Relaxed structures: CoIn5

Films of CoIn5 with (100) faces were cut to different thicknesses. Each has the bulk's composition, and bare surfaces. The in-plane lattice was held at the bulk's, and all atoms relaxed.

The (100) surface of CoIn5 (I4/mcm), 3.5 Å film, spin-polarized, relaxed in PBEsol:
12
Lattice="6.9728 0 0 0 10.5315 0 0 0 15.1517" pbc="T T F"
In 1.49 2.633 6.051
In 5.483 2.633 6.051
In 1.49 7.899 6.051
In 5.483 7.899 6.051
In 3.486 0 7.576
Co 3.486 2.633 7.576
In 3.486 5.266 7.576
Co 3.486 7.899 7.576
In 1.49 2.633 9.101
In 5.483 2.633 9.101
In 1.49 7.899 9.101
In 5.483 7.899 9.101

The (100) surface of CoIn5 (I4/mcm), 6.9 Å film, relaxed in PBEsol:
24
Lattice="6.9728 0 0 0 10.5315 0 0 0 18.6026" pbc="T T F"
In 1.376 2.053 6.337
In 5.597 3.213 6.337
In 5.597 7.318 6.337
In 1.376 8.479 6.337
In 3.597 0 7.22
In 3.376 5.266 7.22
Co 3.486 2.633 7.675
Co 3.486 7.899 7.675
In 5.889 1.439 8.797
In 1.083 3.827 8.797
In 1.083 6.704 8.797
In 5.889 9.093 8.797
In 2.403 1.439 9.805
In 4.57 3.827 9.805
In 4.57 6.704 9.805
In 2.403 9.093 9.805
Co 0 2.633 10.928
Co 0 7.899 10.928
In 0.11 0 11.383
In 6.862 5.266 11.383
In 4.863 2.053 12.266
In 2.11 3.213 12.266
In 2.11 7.318 12.266
In 4.863 8.479 12.266

The (100) surface of CoIn5 (I4/mcm), 10.4 Å film, relaxed in PBEsol:
36
Lattice="6.9728 0 0 0 10.5315 0 0 0 22.0534" pbc="T T F"
In 1.355 1.815 6.387
In 5.618 3.451 6.387
In 5.618 7.08 6.387
In 1.355 8.717 6.387
In 3.606 0 7.357
In 3.367 5.266 7.357
Co 3.486 2.633 7.772
Co 3.486 7.899 7.772
In 5.903 1.495 8.659
In 1.07 3.771 8.659
In 1.07 6.76 8.659
In 5.903 9.037 8.659
In 2.396 1.495 9.937
In 4.577 3.771 9.937
In 4.577 6.76 9.937
In 2.396 9.037 9.937
In 0 0 11.027
Co 0 2.633 11.027
In 0 5.266 11.027
Co 0 7.899 11.027
In 4.577 1.495 12.117
In 2.396 3.771 12.117
In 2.396 6.76 12.117
In 4.577 9.037 12.117
In 1.07 1.495 13.394
In 5.903 3.771 13.394
In 5.903 6.76 13.394
In 1.07 9.037 13.394
Co 3.486 2.633 14.282
Co 3.486 7.899 14.282
In 3.367 0 14.697
In 3.606 5.266 14.697
In 5.618 1.815 15.666
In 1.355 3.451 15.666
In 1.355 7.08 15.666
In 5.618 8.717 15.666
